Relaxed point defects in Cu2Ga2Te3S (C2)

Each is one defect in a periodic cell, named by the atoms that it adds and removes. Nearby atoms may have rearranged, and its site needn't be the most stable one. Unless it was free, the lattice is the bulk crystal's, which may come from another functional.

W in place of one Cu atom (Cu11Ga12S6Te18W, charge +3, atomic moments summing to 1.7 μB), loosely relaxed in r2SCAN+rVV10:
48
Lattice="-3.8806 8.7555 -5.2172 3.8806 8.7555 5.2172 5.1234 0 -10.4421" pbc="T T T"
Te 2.54 7.074 -11.701
Te 2.489 13.004 -11.651
W 0.497 8.679 -11.335
Cu 3.252 11.663 -9.635
Cu 3.266 5.816 -9.54
Te 1.287 10.013 -9.206
Ga 5.779 2.752 -8.458
Ga 5.618 14.224 -8.513
Ga 5.74 8.512 -8.388
S 3.888 7.17 -7.861
S 3.828 1.383 -7.831
S 3.805 12.92 -7.836
Ga 1.963 14.264 -7.359
Ga 1.887 2.746 -7.197
Ga 2.068 8.417 -7.163
Te -0.072 12.933 -6.451
Te -0.068 7.149 -6.419
Te 6.411 10.045 -6.381
Cu 4.428 5.862 -6.1
Cu -2.01 8.757 -6.081
Cu 4.447 11.647 -6.085
Te 2.543 4.332 -5.227
Te 2.566 10.117 -5.228
Te 2.465 15.873 -5.212
Cu 0.692 11.664 -4.371
Cu 0.675 5.871 -4.332
Cu 7.167 8.728 -4.301
Te 5.177 7.154 -4.026
Te -1.242 10.047 -4.016
Te 5.179 12.981 -4.039
Ga 3.025 2.709 -3.237
Ga 3.1 8.499 -3.209
Ga 3.127 14.27 -3.091
S 1.278 1.317 -2.599
S 1.274 7.169 -2.592
S 1.258 12.974 -2.621
Ga -0.551 2.651 -2.006
Ga -0.454 8.607 -1.995
Ga -0.543 14.333 -2.012
Te 3.783 10.049 -1.218
Cu 1.903 5.843 -0.878
Cu 1.886 11.715 -0.857
Te 0.005 4.311 -0.026
Te 0.015 15.937 0.002
Te 0.039 10.145 0.054
Cu 4.524 8.796 0.877
Te 2.652 7.108 1.21
Te 2.648 12.969 1.238

W in place of one Cu atom (Cu11Ga12S6Te18W, charge +1), loosely relaxed in r2SCAN+rVV10:
48
Lattice="-3.8806 8.7555 -5.2172 3.8806 8.7555 5.2172 5.1234 0 -10.4421" pbc="T T T"
Te 2.518 7.089 -11.72
Te 2.487 13.006 -11.68
W 0.559 8.729 -11.295
Te 5.108 4.298 -10.461
Cu 3.25 5.845 -9.562
Cu 3.25 11.69 -9.646
Te 1.298 10.071 -9.218
Ga 5.722 2.706 -8.451
Ga 5.647 14.242 -8.479
Ga 5.698 8.521 -8.408
S 3.859 7.18 -7.856
S 3.808 12.946 -7.854
S 3.829 1.326 -7.836
Ga 1.945 2.726 -7.251
Ga 1.962 14.28 -7.296
Ga 2.033 8.484 -7.216
Te -0.102 12.952 -6.463
Te -0.066 7.152 -6.445
Te 6.396 10.05 -6.404
Cu 4.421 5.859 -6.102
Cu -2.002 8.775 -6.075
Cu 4.441 11.673 -6.093
Te 2.486 15.943 -5.264
Te 2.543 4.302 -5.238
Te 2.562 10.126 -5.23
Cu 0.684 5.864 -4.358
Cu 0.682 11.681 -4.384
Cu 7.158 8.715 -4.341
Te 5.185 7.137 -4.024
Te -1.246 10.057 -3.994
Te 5.163 13.007 -4.037
Ga 3.049 2.679 -3.23
Ga 3.118 8.505 -3.224
Ga 3.095 14.342 -3.184
S 1.262 1.31 -2.61
S 1.298 7.17 -2.62
S 1.258 13.001 -2.641
Ga -0.557 2.652 -2.022
Ga -0.485 8.536 -2.002
Ga -0.549 14.342 -2.03
Te 3.791 10.076 -1.25
Cu 1.872 5.858 -0.875
Cu 1.868 11.72 -0.89
Te 0.022 10.141 0.016
Te 0.021 15.926 -0.007
Cu 4.504 8.81 0.847
Te 2.626 7.138 1.202
Te 2.651 12.958 1.209

W in place of one Cu atom (Cu11Ga12S6Te18W, charge -1), loosely relaxed in r2SCAN+rVV10:
48
Lattice="-3.8806 8.7555 -5.2172 3.8806 8.7555 5.2172 5.1234 0 -10.4421" pbc="T T T"
Ga 2.245 10.759 -12.496
W 0.431 9.164 -11.871
Te 2.414 7.167 -11.701
Te 2.561 13.154 -11.652
Te 5.042 10.125 -10.496
Cu 3.23 5.735 -9.656
Cu 3.201 11.778 -9.574
Te 1.236 10.11 -9.347
S 3.745 1.5 -8.475
Ga 5.662 8.528 -8.475
Ga 5.652 14.321 -8.447
S 3.828 7.169 -7.95
S 3.863 12.986 -7.784
Ga 2.015 8.53 -7.33
Ga 2.052 14.349 -7.239
Te -0.073 7.217 -6.487
Te 6.389 10.046 -6.502
Te -0.008 13.024 -6.379
Ga 2.316 1.931 -6.286
Cu 4.331 5.849 -6.181
Cu -1.977 8.885 -6.061
Cu 4.525 11.751 -5.976
Te 2.627 10.1 -5.287
Te 2.595 16.072 -5.283
Te 2.474 4.326 -5.208
Cu 7.094 8.523 -4.498
Cu 0.577 5.879 -4.408
Cu 0.812 11.679 -4.37
Te 5.105 7.05 -4.035
Te -1.164 10.136 -3.961
Te 5.253 12.857 -3.813
Ga 3.288 14.356 -3.286
Ga 3.117 2.808 -3.163
Ga 3.091 8.492 -3.222
S 1.357 13.085 -2.691
S 1.296 1.416 -2.616
S 1.297 7.09 -2.649
Ga -0.506 8.431 -2.102
Ga -0.458 14.381 -2.1
Ga -0.509 2.772 -1.906
Te 3.646 10.099 -1.253
Cu 1.826 5.819 -0.854
Cu 1.747 11.776 -0.879
Te 0.095 15.935 -0.062
Te 0.105 4.222 0.116
Cu 4.549 8.867 0.838
Te 2.643 7.185 1.179
Te 2.583 12.958 1.234

W in place of one Cu atom (Cu11Ga12S6Te18W, charge -3), loosely relaxed in r2SCAN+rVV10:
48
Lattice="-3.8806 8.7555 -5.2172 3.8806 8.7555 5.2172 5.1234 0 -10.4421" pbc="T T T"
Ga 1.886 10.773 -12.574
Te 2.569 13.126 -11.68
W 0.514 9.03 -11.462
Te 2.513 7.149 -11.292
Te 5.021 10.216 -10.437
Te 5.233 4.146 -10.27
Cu 3.261 11.962 -9.499
Cu 3.37 5.677 -9.419
Te 1.321 10.259 -9.148
Te 1.468 4.04 -8.967
Ga 5.659 8.606 -8.454
Ga 5.494 14.845 -8.409
S 4.265 16.989 -8.292
S 3.892 7.222 -7.801
S 3.855 13.184 -7.706
Ga 2.072 8.568 -7.243
Ga 2.005 14.453 -7.164
Ga 2.519 1.897 -6.612
Te -0.037 7.238 -6.514
Te 6.384 10.176 -6.506
Te -0.072 13.088 -6.349
Cu -1.968 8.909 -6.191
Cu 4.32 5.781 -6.113
Cu 4.487 11.859 -5.959
Te 2.425 4.297 -5.26
Te 2.623 10.147 -5.218
Te 2.543 16.046 -5.065
Cu 7.072 8.338 -4.987
Cu 0.576 5.899 -4.417
Cu 0.636 11.542 -4.429
Te 5.044 7.088 -4.015
Te -1.368 10.045 -3.946
Ga 3.086 2.896 -3.18
Ga 3.272 14.23 -3.231
Ga 3.064 8.568 -3.132
S 1.239 7.175 -2.678
S 1.365 12.873 -2.744
S 1.263 1.528 -2.644
Ga -0.487 14.198 -2.402
Ga -0.545 2.92 -1.987
Ga -0.624 8.455 -1.993
Te 3.714 10.157 -1.193
Cu 1.689 5.846 -0.921
Cu 1.78 11.79 -0.784
Te 0.165 15.823 -0.583
Cu 4.466 8.884 0.901
Te 2.538 7.207 1.068
Te 2.441 13.162 1.268

W in place of one Cu atom (Cu11Ga12S6Te18W, charge -2, atomic moments summing to 0.8 μB), loosely relaxed in r2SCAN+rVV10:
48
Lattice="-3.8806 8.7555 -5.2172 3.8806 8.7555 5.2172 5.1234 0 -10.4421" pbc="T T T"
Ga 2.216 10.65 -12.556
Te 2.438 7.151 -11.698
W 0.454 9.096 -11.705
Te 2.544 13.086 -11.704
Te 5.034 10.118 -10.491
Cu 3.234 5.754 -9.656
Cu 3.212 11.807 -9.578
Te 1.267 10.125 -9.319
Ga 5.658 8.538 -8.454
S 3.815 1.582 -8.394
Ga 5.675 14.324 -8.447
S 3.833 7.168 -7.926
S 3.87 12.999 -7.783
Ga 2.011 8.536 -7.319
Ga 2.038 14.34 -7.226
Te -0.081 7.207 -6.496
Te 6.405 10.058 -6.476
Te -0.028 13.014 -6.389
Ga 2.334 1.859 -6.323
Cu 4.36 5.841 -6.159
Cu -1.989 8.865 -6.081
Cu 4.533 11.771 -5.975
Te 2.636 10.108 -5.285
Te 2.524 16.058 -5.267
Te 2.479 4.299 -5.246
Cu 0.597 5.854 -4.433
Cu 7.117 8.606 -4.413
Cu 0.803 11.678 -4.371
Te 5.146 7.072 -4.03
Te -1.161 10.111 -3.988
Te 5.236 12.896 -3.815
Ga 3.259 14.373 -3.311
Ga 3.113 2.798 -3.187
Ga 3.108 8.496 -3.234
S 1.319 7.094 -2.692
S 1.333 13.089 -2.689
S 1.286 1.411 -2.628
Ga -0.494 8.418 -2.109
Ga -0.489 14.373 -2.08
Ga -0.502 2.786 -1.911
Te 3.641 10.117 -1.279
Cu 1.835 5.855 -0.885
Cu 1.727 11.771 -0.886
Te 0.066 15.946 -0.05
Te 0.113 4.278 0.066
Cu 4.485 8.886 0.831
Te 2.621 7.181 1.188
Te 2.588 12.945 1.213

W in place of one Cu atom (Cu11Ga12S6Te18W, atomic moments summing to 0.7 μB), loosely relaxed in r2SCAN+rVV10:
48
Lattice="-3.8806 8.7555 -5.2172 3.8806 8.7555 5.2172 5.1234 0 -10.4421" pbc="T T T"
Te 2.452 7.11 -11.657
Te 2.489 13.004 -11.677
W 0.483 8.825 -11.459
Te 5.128 10.113 -10.434
Cu 3.244 5.84 -9.557
Cu 3.243 11.673 -9.639
Te 1.292 10.038 -9.317
Ga 5.76 2.749 -8.486
Ga 5.692 8.498 -8.424
Ga 5.656 14.262 -8.428
S 3.802 1.47 -7.985
S 3.813 12.94 -7.857
S 3.86 7.17 -7.843
Ga 2.02 8.523 -7.269
Ga 1.916 2.76 -7.241
Ga 1.988 14.289 -7.245
Te -0.063 7.149 -6.47
Te -0.086 12.939 -6.46
Te 6.393 10.036 -6.424
Cu 4.422 5.857 -6.09
Cu -2.001 8.767 -6.084
Cu 4.446 11.67 -6.085
Te 2.542 15.995 -5.273
Te 2.539 4.311 -5.22
Te 2.566 10.121 -5.228
Cu 0.667 5.876 -4.373
Cu 0.68 11.665 -4.372
Cu 7.152 8.7 -4.344
Te 5.183 7.122 -4.002
Te -1.248 10.041 -3.995
Te 5.136 13.026 -4.029
Ga 3.091 2.649 -3.237
Ga 3.119 8.508 -3.224
Ga 3.041 14.361 -3.222
S 1.264 1.317 -2.61
S 1.295 7.174 -2.628
S 1.235 12.981 -2.619
Ga -0.555 2.653 -2.024
Ga -0.541 8.482 -1.999
Ga -0.55 14.34 -2.015
Te 3.784 10.075 -1.237
Cu 1.895 5.86 -0.892
Cu 1.854 11.702 -0.871
Te -0.002 4.326 -0.048
Te 0.026 15.922 0.008
Cu 4.529 8.8 0.85
Te 2.643 7.132 1.202
Te 2.639 12.963 1.211

W in place of one Cu atom (Cu11Ga12S6Te18W, charge +2, atomic moments summing to 0.9 μB), loosely relaxed in r2SCAN+rVV10:
48
Lattice="-3.8806 8.7555 -5.2172 3.8806 8.7555 5.2172 5.1234 0 -10.4421" pbc="T T T"
Te 2.517 7.081 -11.703
Te 2.495 13.005 -11.658
W 0.506 8.694 -11.313
Te 5.147 10.139 -10.393
Cu 3.267 5.819 -9.555
Cu 3.248 11.678 -9.631
Te 1.29 10.031 -9.21
Ga 5.653 14.239 -8.475
Ga 5.752 2.73 -8.446
Ga 5.718 8.511 -8.387
S 3.876 7.164 -7.858
S 3.826 1.355 -7.837
S 3.815 12.935 -7.836
Ga 1.973 14.271 -7.345
Ga 1.911 2.733 -7.2
Ga 2.057 8.434 -7.188
Te -0.063 7.142 -6.428
Te 6.408 10.049 -6.39
Te -0.073 12.961 -6.442
Cu 4.429 5.856 -6.099
Cu -2.002 8.761 -6.072
Cu 4.444 11.656 -6.079
Te 2.554 4.312 -5.217
Te 2.562 10.114 -5.232
Te 2.455 15.895 -5.222
Cu 0.691 11.671 -4.37
Cu 0.683 5.861 -4.34
Cu 7.173 8.721 -4.321
Te 5.185 7.148 -4.028
Te -1.239 10.05 -3.998
Te 5.184 12.983 -4.026
Ga 3.061 2.682 -3.212
Ga 3.106 8.495 -3.217
Ga 3.115 14.293 -3.137
S 1.276 1.316 -2.594
S 1.281 7.167 -2.6
S 1.261 12.979 -2.619
Ga -0.55 2.649 -2.013
Ga -0.475 8.571 -1.985
Ga -0.54 14.335 -2.013
Te 3.785 10.053 -1.229
Cu 1.889 5.854 -0.867
Cu 1.873 11.702 -0.864
Te 0.006 4.298 -0.02
Te 0.026 15.924 0.006
Cu 4.511 8.805 0.878
Te 2.637 7.123 1.219
Te 2.655 12.955 1.224
